Relaxed structures: I4/mmm NbPd3(001) on Pm-3m AuZn(100)

5 cells of NbPd3(001) on 8 of AuZn(100), with [2-10] along [011]; the film is strained by +1.9% and +1.9% in the plane and −1.9% along its normal. The learned potential PET-MAD placed the film on the substrate, for up to three pairs of terminations. DFT then relaxed up to 6 Å on each side of the interface, with the rest of the substrate held and the rest of the film rigid, and the same atoms of each slab alone.

The interface (32 Au, 15 Nb, 45 Pd and 32 Zn atoms), relaxed in r2SCAN+rVV10:
124
Lattice="6.2797 6.2797 0 -6.2797 6.2797 0 0 0 35.84" pbc="T T F"
Au -0.004 3.137 6.605
Au 3.136 3.137 6.605
Au -3.144 6.277 6.605
Au -0.004 6.277 6.605
Au 3.136 6.277 6.605
Au 6.275 6.277 6.605
Au -0.004 9.417 6.605
Au 3.136 9.417 6.605
Zn 1.567 1.57 8.017
Zn -1.573 4.71 8.017
Zn 1.567 4.71 8.017
Zn 4.707 4.71 8.017
Zn -1.573 7.85 8.017
Zn 1.567 7.85 8.017
Zn 4.707 7.85 8.017
Zn 1.567 10.99 8.017
Au 0.002 0.003 9.673
Au -3.138 3.143 9.673
Au 0.002 3.143 9.673
Au 3.142 3.143 9.673
Au -3.138 6.283 9.673
Au 0.002 6.283 9.673
Au 3.142 6.283 9.673
Au 0.002 9.423 9.673
Zn -1.57 1.573 11.218
Zn 1.57 1.573 11.218
Zn -4.71 4.713 11.218
Zn -1.57 4.713 11.218
Zn 1.57 4.713 11.218
Zn 4.71 4.713 11.218
Zn -1.57 7.852 11.218
Zn 1.57 7.852 11.218
Au 0.201 3.096 12.72
Au -3.217 6.031 12.735
Au 0.046 6.227 12.67
Au -0.16 9.525 12.718
Au 3.211 6.433 12.753
Au 0.011 12.529 12.847
Au 2.946 9.367 13.041
Au 3.205 3.452 13.101
Zn -1.752 7.653 14.045
Zn -1.425 4.477 14.185
Zn -4.41 7.804 14.284
Zn 1.102 8.014 14.323
Zn -1.421 1.761 14.359
Zn 1.827 5.142 14.522
Zn 1.211 10.679 14.682
Zn 4.521 5.13 14.751
Au 0.503 3.267 15.612
Au -3.101 5.789 15.597
Au -0.19 6.239 15.788
Au 2.931 7.197 15.841
Au -0.843 9.221 15.815
Au 0.183 0.251 15.859
Au -3.048 3.336 17.468
Au 3.132 3.312 17.482
Zn -1.933 7.139 17.526
Zn 0.849 8.231 17.488
Zn -0.624 4.438 17.634
Zn 1.857 5.641 17.58
Zn -0.665 10.975 17.632
Zn 0.847 1.942 17.75
Zn -4.428 5.671 17.732
Zn 4.647 7.194 17.676
Pd -0.008 6.434 19.287
Pd 3.793 5.306 19.392
Pd -3.641 7.554 19.447
Pd 1.177 10.09 19.382
Pd -1.081 2.67 19.462
Nb -2.473 5.091 19.641
Nb 2.603 7.722 19.579
Nb -1.249 8.96 19.557
Nb 0.073 0.103 19.732
Nb 1.387 3.885 19.677
Pd 0.73 2.005 21.526
Pd -3.082 3.256 21.491
Pd 3.226 3.265 21.494
Pd -0.554 4.539 21.49
Pd -4.319 5.736 21.52
Pd 1.944 5.801 21.473
Pd -1.798 7.034 21.483
Pd 4.453 7.058 21.517
Pd 0.683 8.275 21.464
Pd -0.59 10.779 21.507
Pd 0.066 0.114 23.446
Pd 1.334 3.904 23.447
Nb -1.18 2.64 23.478
Pd -2.433 5.142 23.453
Nb 3.829 5.155 23.477
Nb 0.072 6.406 23.471
Nb -3.688 7.648 23.48
Pd 2.567 7.663 23.453
Pd -1.185 8.903 23.457
Nb 1.313 10.157 23.477
Pd 0.697 2.005 25.398
Pd -3.071 3.261 25.398
Pd 3.209 3.262 25.397
Pd -0.559 4.518 25.397
Pd -4.327 5.774 25.397
Pd 1.953 5.773 25.398
Pd -1.815 7.029 25.398
Pd 4.465 7.03 25.397
Pd 0.697 8.286 25.397
Pd -0.559 10.797 25.398
Nb 0.069 0.125 27.399
Pd -1.189 2.636 27.371
Nb 1.325 3.893 27.399
Nb -2.443 5.149 27.399
Pd 3.835 5.148 27.371
Pd 0.067 6.404 27.371
Pd -3.701 7.66 27.371
Nb 2.581 7.66 27.399
Nb -1.187 8.916 27.399
Pd 1.323 10.171 27.371
Pd 0.697 2.008 29.196
Pd -3.071 3.264 29.196
Pd 3.209 3.264 29.197
Pd -0.559 4.52 29.197
Pd -4.327 5.776 29.197
Pd 1.953 5.776 29.196
Pd -1.815 7.032 29.196
Pd 4.465 7.032 29.197
Pd 0.697 8.288 29.197
Pd -0.559 10.8 29.196

The strained slab of I4/mmm NbPd3(001) alone (15 Nb and 45 Pd atoms), relaxed in r2SCAN+rVV10:
60
Lattice="6.2797 6.2797 0 -6.2797 6.2797 0 0 0 23.04" pbc="T T F"
Pd -1.188 2.609 6.697
Pd 3.836 5.123 6.697
Pd 0.068 6.379 6.696
Pd -3.7 7.635 6.697
Pd 1.324 10.147 6.696
Nb 0.068 0.109 6.768
Nb 1.326 3.876 6.768
Nb -2.444 5.132 6.768
Nb 2.581 7.643 6.768
Nb -1.187 8.899 6.768
Pd 0.696 1.989 8.639
Pd -3.071 3.244 8.638
Pd 3.208 3.244 8.638
Pd -0.56 4.499 8.637
Pd -4.328 5.756 8.638
Pd 1.952 5.756 8.639
Pd -1.815 7.012 8.638
Pd 4.464 7.011 8.639
Pd 0.696 8.268 8.638
Pd -0.56 10.78 8.638
Pd 0.069 0.103 10.605
Nb -1.188 2.616 10.634
Pd 1.324 3.871 10.605
Pd -2.443 5.127 10.605
Nb 3.836 5.128 10.634
Nb 0.068 6.384 10.634
Nb -3.7 7.64 10.634
Pd 2.58 7.639 10.606
Pd -1.187 8.895 10.605
Nb 1.324 10.152 10.634
Pd 0.697 1.987 12.547
Pd -3.071 3.243 12.547
Pd 3.208 3.244 12.546
Pd -0.56 4.5 12.546
Pd -4.327 5.755 12.546
Pd 1.953 5.754 12.547
Pd -1.815 7.01 12.547
Pd 4.464 7.011 12.546
Pd 0.696 8.267 12.546
Pd -0.559 10.778 12.547
Nb 0.068 0.106 14.549
Pd -1.19 2.618 14.521
Nb 1.324 3.874 14.549
Nb -2.444 5.13 14.549
Pd 3.834 5.129 14.521
Pd 0.066 6.385 14.521
Pd -3.702 7.641 14.521
Nb 2.58 7.642 14.549
Nb -1.188 8.898 14.549
Pd 1.322 10.153 14.521
Pd 0.696 1.99 16.346
Pd -3.072 3.245 16.346
Pd 3.208 3.245 16.346
Pd -0.559 4.501 16.346
Pd -4.327 5.757 16.346
Pd 1.952 5.757 16.346
Pd -1.816 7.013 16.346
Pd 4.464 7.013 16.346
Pd 0.697 8.269 16.346
Pd -0.56 10.781 16.346

The interface (32 Au, 15 Nb, 45 Pd and 32 Zn atoms), relaxed in r2SCAN+rVV10:
124
Lattice="6.2797 6.2797 0 -6.2797 6.2797 0 0 0 35.84" pbc="T T F"
Au -0.004 3.137 6.647
Au 3.136 3.137 6.647
Au -3.144 6.277 6.647
Au -0.004 6.277 6.647
Au 3.136 6.277 6.647
Au 6.275 6.277 6.647
Au -0.004 9.417 6.647
Au 3.136 9.417 6.647
Zn 1.567 1.57 8.059
Zn -1.573 4.71 8.059
Zn 1.567 4.71 8.059
Zn 4.707 4.71 8.059
Zn -1.573 7.85 8.059
Zn 1.567 7.85 8.059
Zn 4.707 7.85 8.059
Zn 1.567 10.99 8.059
Au 0.002 0.003 9.715
Au -3.138 3.143 9.715
Au 0.002 3.143 9.715
Au 3.142 3.143 9.715
Au -3.138 6.283 9.715
Au 0.002 6.283 9.715
Au 3.142 6.283 9.715
Au 0.002 9.423 9.715
Zn -1.57 1.573 11.259
Zn 1.57 1.573 11.259
Zn -4.71 4.713 11.259
Zn -1.57 4.713 11.259
Zn 1.57 4.713 11.259
Zn 4.71 4.713 11.259
Zn -1.57 7.852 11.259
Zn 1.57 7.852 11.259
Au 3.102 3.158 12.781
Au -6.202 6.337 12.777
Au 0.002 6.292 12.774
Au -3.174 6.405 12.806
Au 0.028 9.293 12.833
Au 3.181 9.276 12.757
Au 3.069 6.331 12.87
Au 0.048 3 12.956
Zn -1.617 4.672 14.138
Zn 1.627 10.909 14.142
Zn -1.495 11.028 14.13
Zn 1.49 4.689 14.332
Zn -1.666 7.957 14.425
Zn 4.757 7.711 14.527
Zn 1.138 2.081 15.21
Zn 0.808 8.546 15.232
Au -3.068 3.202 15.645
Au -0.227 6.122 15.672
Au 0.085 12.243 15.727
Au 3.294 3.513 15.771
Au -3.3 6.339 15.759
Au 2.685 6.555 15.832
Au -0.495 3.293 17.094
Au -0.499 9.59 17.273
Zn -4.357 4.523 17.534
Zn 1.861 4.549 17.641
Zn 4.528 5.715 17.571
Zn -1.716 5.679 17.749
Zn 0.787 7.179 17.72
Zn -2.928 8.182 17.689
Zn 0.771 0.914 17.788
Zn 3.376 8.249 17.814
Pd 1.409 2.676 19.439
Pd -2.372 3.879 19.445
Pd 3.905 3.908 19.408
Pd 0.137 5.15 19.44
Pd -3.619 6.384 19.399
Pd 2.66 6.388 19.397
Pd 1.385 8.957 19.435
Pd 0.143 11.44 19.415
Pd -1.096 1.379 19.472
Pd -1.111 7.682 19.452
Pd 2.039 4.535 21.326
Pd -1.746 5.787 21.324
Pd -5.482 7.028 21.322
Nb 0.77 7.031 21.343
Nb -3.007 8.303 21.345
Pd 3.258 8.278 21.323
Pd -0.496 9.564 21.328
Nb -0.489 3.271 21.368
Nb -4.249 4.523 21.36
Nb 4.548 5.779 21.354
Pd -1.113 1.384 23.299
Pd 1.4 2.64 23.307
Pd -2.369 3.894 23.302
Pd 0.143 5.155 23.306
Pd -3.621 6.41 23.307
Pd 2.653 6.407 23.309
Pd -1.112 7.666 23.306
Pd 1.394 8.921 23.308
Pd -2.372 10.174 23.31
Pd 0.142 11.435 23.308
Nb 2.024 4.525 25.233
Nb -1.744 5.781 25.233
Nb -5.512 7.037 25.233
Nb 3.28 8.293 25.233
Nb -0.488 9.549 25.233
Pd -0.483 3.269 25.27
Pd -4.25 4.525 25.27
Pd 4.541 5.78 25.27
Pd 0.773 7.037 25.27
Pd -2.995 8.292 25.27
Pd -1.109 1.385 27.237
Pd 1.401 2.641 27.236
Pd -2.367 3.897 27.236
Pd 0.147 5.152 27.237
Pd -3.62 6.408 27.237
Pd 2.657 6.409 27.236
Pd -1.111 7.664 27.236
Pd 1.403 8.92 27.237
Pd -2.365 10.176 27.237
Pd 0.145 11.432 27.236
Nb -0.483 3.276 29.093
Nb -4.251 4.532 29.093
Nb 4.541 5.788 29.093
Nb 0.773 7.044 29.093
Nb -2.995 8.3 29.093
Pd 2.028 4.526 29.164
Pd -1.74 5.782 29.164
Pd -5.507 7.038 29.164
Pd 3.284 8.294 29.164
Pd -0.484 9.55 29.164

The strained slab of I4/mmm NbPd3(001) alone (15 Nb and 45 Pd atoms), relaxed in r2SCAN+rVV10:
60
Lattice="6.2797 6.2797 0 -6.2797 6.2797 0 0 0 23.04" pbc="T T F"
Pd -1.113 1.358 6.705
Pd 1.399 2.614 6.705
Pd -2.369 3.87 6.704
Pd 0.143 5.126 6.705
Pd -3.624 6.382 6.704
Pd 2.655 6.382 6.704
Pd -1.113 7.638 6.705
Pd 1.399 8.894 6.704
Pd -2.369 10.149 6.704
Pd 0.143 11.406 6.704
Nb -0.486 3.242 8.52
Nb -4.253 4.498 8.52
Pd 2.027 4.498 8.508
Pd -1.741 5.754 8.508
Nb 4.539 5.753 8.52
Pd -5.508 7.01 8.508
Nb 0.771 7.01 8.52
Nb -2.998 8.265 8.52
Pd 3.282 8.266 8.508
Pd -0.485 9.522 8.508
Pd -1.113 1.358 10.504
Pd 1.399 2.614 10.504
Pd -2.369 3.87 10.504
Pd 0.142 5.126 10.504
Pd -3.625 6.382 10.504
Pd 2.655 6.381 10.504
Pd -1.113 7.638 10.504
Pd 1.398 8.894 10.504
Pd -2.369 10.15 10.504
Pd 0.143 11.405 10.504
Pd -0.482 3.241 12.45
Pd -4.25 4.497 12.45
Nb 2.024 4.497 12.413
Nb -1.744 5.753 12.413
Pd 4.541 5.753 12.45
Nb -5.512 7.009 12.413
Pd 0.773 7.009 12.45
Pd -2.994 8.265 12.45
Nb 3.28 8.265 12.413
Nb -0.488 9.521 12.413
Pd -1.108 1.357 14.416
Pd 1.401 2.613 14.415
Pd -2.367 3.869 14.415
Pd 0.147 5.125 14.416
Pd -3.62 6.381 14.416
Pd 2.657 6.381 14.415
Pd -1.111 7.637 14.415
Pd 1.404 8.893 14.416
Pd -2.364 10.149 14.416
Pd 0.145 11.405 14.415
Nb -0.483 3.249 16.272
Nb -4.251 4.505 16.272
Pd 2.028 4.499 16.343
Pd -1.739 5.755 16.343
Nb 4.541 5.761 16.272
Pd -5.507 7.011 16.343
Nb 0.773 7.016 16.272
Nb -2.995 8.272 16.272
Pd 3.284 8.267 16.343
Pd -0.483 9.523 16.343

The interface (32 Au, 15 Nb, 45 Pd and 32 Zn atoms), relaxed in r2SCAN+rVV10:
124
Lattice="6.2797 6.2797 0 -6.2797 6.2797 0 0 0 35.84" pbc="T T F"
Zn 1.566 1.569 6.625
Zn -1.574 4.709 6.625
Zn 1.566 4.709 6.625
Zn 4.706 4.709 6.625
Zn -1.574 7.849 6.625
Zn 1.566 7.849 6.625
Zn 4.706 7.849 6.625
Zn 1.566 10.989 6.625
Au -0.003 3.138 7.998
Au 3.137 3.138 7.998
Au -3.143 6.277 7.998
Au -0.003 6.277 7.998
Au 3.137 6.278 7.998
Au 6.277 6.278 7.998
Au -0.003 9.417 7.998
Au 3.137 9.417 7.998
Zn 1.568 1.57 9.613
Zn -1.571 4.709 9.613
Zn 1.568 4.709 9.613
Zn 4.708 4.709 9.613
Zn -1.571 7.849 9.613
Zn 1.568 7.849 9.613
Zn 4.708 7.849 9.613
Zn 1.568 10.989 9.613
Au -0.002 3.137 11.147
Au 3.138 3.137 11.147
Au -3.142 6.277 11.147
Au -0.002 6.277 11.147
Au 3.138 6.277 11.147
Au 6.278 6.277 11.147
Au -0.002 9.417 11.147
Au 3.138 9.417 11.147
Zn 1.57 1.569 12.724
Zn -1.576 4.708 12.671
Zn 1.587 4.734 12.689
Zn -1.546 7.827 12.687
Zn 1.576 7.842 12.727
Zn 4.677 7.862 12.69
Zn -1.566 10.988 12.671
Zn 1.552 10.958 12.688
Au -0.067 3.2 14.203
Au -3.087 6.21 14.214
Au -3.068 9.478 14.208
Au -0.059 12.498 14.21
Au -3.188 3.189 14.311
Au 0.041 6.227 14.299
Au 3.197 6.312 14.312
Au -0.044 9.364 14.299
Zn 1.574 1.576 15.616
Zn -1.527 1.701 15.715
Zn 1.691 4.653 15.704
Zn -1.615 7.718 15.713
Zn 1.429 11.021 15.725
Zn 1.572 7.833 15.853
Zn -1.55 4.722 16.114
Zn -1.552 10.976 16.115
Au 0.076 0.078 17.274
Au 0.077 3.064 17.277
Au -3.213 6.345 17.274
Au -3.204 9.346 17.277
Au 3.48 6.848 17.537
Au -0.316 8.818 17.539
Au 2.585 9.731 17.519
Au 0.613 5.935 17.554
Pd -4.701 7.844 19.268
Pd -1.952 2.796 19.4
Pd 2.825 5.087 19.4
Pd -1.176 6.598 19.387
Pd 0.349 10.593 19.385
Nb 1.586 7.844 19.465
Nb 0.366 4.152 19.716
Nb -3.474 5.224 19.705
Nb 5.257 6.613 19.713
Nb -2.095 9.052 19.709
Pd -0.275 2.175 21.491
Pd 2.208 3.41 21.491
Pd -1.556 4.695 21.473
Pd -5.318 5.973 21.488
Pd 0.955 6.001 21.48
Pd -2.839 7.209 21.488
Pd 3.417 7.205 21.484
Pd -0.25 8.461 21.48
Pd 2.211 9.668 21.484
Pd -1.553 10.97 21.472
Pd 0.326 4.081 23.443
Pd -3.438 5.306 23.445
Pd 5.337 6.574 23.443
Pd -2.169 9.09 23.444
Nb -2.179 2.8 23.483
Nb 2.83 5.316 23.482
Nb -0.932 6.587 23.482
Nb -4.695 7.832 23.502
Pd 1.583 7.833 23.481
Nb 0.337 10.349 23.483
Pd -0.3 2.18 25.398
Pd 2.212 3.437 25.398
Pd -1.556 4.693 25.398
Pd -5.324 5.949 25.398
Pd 0.956 5.948 25.398
Pd -2.812 7.204 25.398
Pd 3.468 7.205 25.398
Pd -0.3 8.461 25.398
Pd 2.212 9.716 25.398
Pd -1.556 10.972 25.398
Pd -2.186 2.811 27.372
Nb 0.328 4.068 27.4
Nb -3.44 5.324 27.4
Pd 2.838 5.323 27.372
Pd -0.93 6.579 27.372
Nb 5.351 6.58 27.4
Pd -4.698 7.835 27.372
Nb 1.584 7.836 27.4
Nb -2.184 9.092 27.4
Pd 0.326 10.347 27.372
Pd -0.3 2.183 29.197
Pd 2.212 3.439 29.198
Pd -1.556 4.695 29.198
Pd -5.323 5.951 29.198
Pd 0.956 5.951 29.197
Pd -2.812 7.207 29.197
Pd 3.468 7.207 29.198
Pd -0.3 8.463 29.198
Pd 2.212 9.719 29.197
Pd -1.556 10.975 29.197
